Relaxed structures: P4/mmm TiAl(101) on P63/mmc InGaO3(0001)

4 cells of TiAl(101) on 6 of InGaO3(0001), with [1-1-1] along [01-10]; the film is strained by +2.5% and +0.9% in the plane and −0.6% along its normal. The learned potential PET-MAD placed the film on the substrate, for up to three pairs of terminations. DFT then relaxed up to 6 Å on each side of the interface, with the rest of the substrate held and the rest of the film rigid, and the same atoms of each slab alone.

The strained slab of P4/mmm TiAl(101) alone (20 Al and 20 Ti atoms), relaxed in r2SCAN+rVV10:
40
Lattice="-4.9823 -2.8765 0 4.9823 -8.6296 0 0 0 22.4" pbc="T T F"
Al 0.398 -9.123 6.574
Al 0.398 -6.246 6.574
Al -4.585 -3.37 6.574
Al 0.397 -3.369 6.574
Ti -2.12 -7.685 6.689
Ti 2.862 -7.686 6.689
Ti -2.12 -4.81 6.689
Ti -2.12 -1.932 6.689
Ti -0.523 -10.562 8.911
Al 1.962 -9.125 8.903
Ti -0.523 -7.685 8.91
Al -3.021 -6.248 8.903
Al 1.962 -6.248 8.903
Ti -0.524 -4.809 8.911
Al -3.021 -3.372 8.903
Ti -0.524 -1.932 8.911
Ti 1.067 -10.564 11.198
Al 3.558 -9.126 11.198
Ti 1.067 -7.687 11.198
Al -1.424 -6.249 11.198
Al 3.558 -6.249 11.198
Ti 1.067 -4.811 11.198
Al -1.424 -3.372 11.198
Ti 1.067 -1.934 11.198
Al 0.19 -9.126 13.49
Ti 2.684 -7.689 13.469
Al 0.19 -6.249 13.49
Ti -2.298 -4.813 13.469
Ti 2.684 -4.813 13.469
Al 0.19 -3.373 13.49
Ti -2.298 -1.936 13.469
Al 0.19 -0.496 13.49
Ti -0.692 -7.693 15.718
Ti 4.29 -7.693 15.718
Ti -0.692 -4.816 15.718
Ti -0.692 -1.94 15.718
Al 1.781 -9.13 15.837
Al 1.781 -6.254 15.837
Al -3.201 -3.377 15.837
Al 1.781 -3.377 15.837
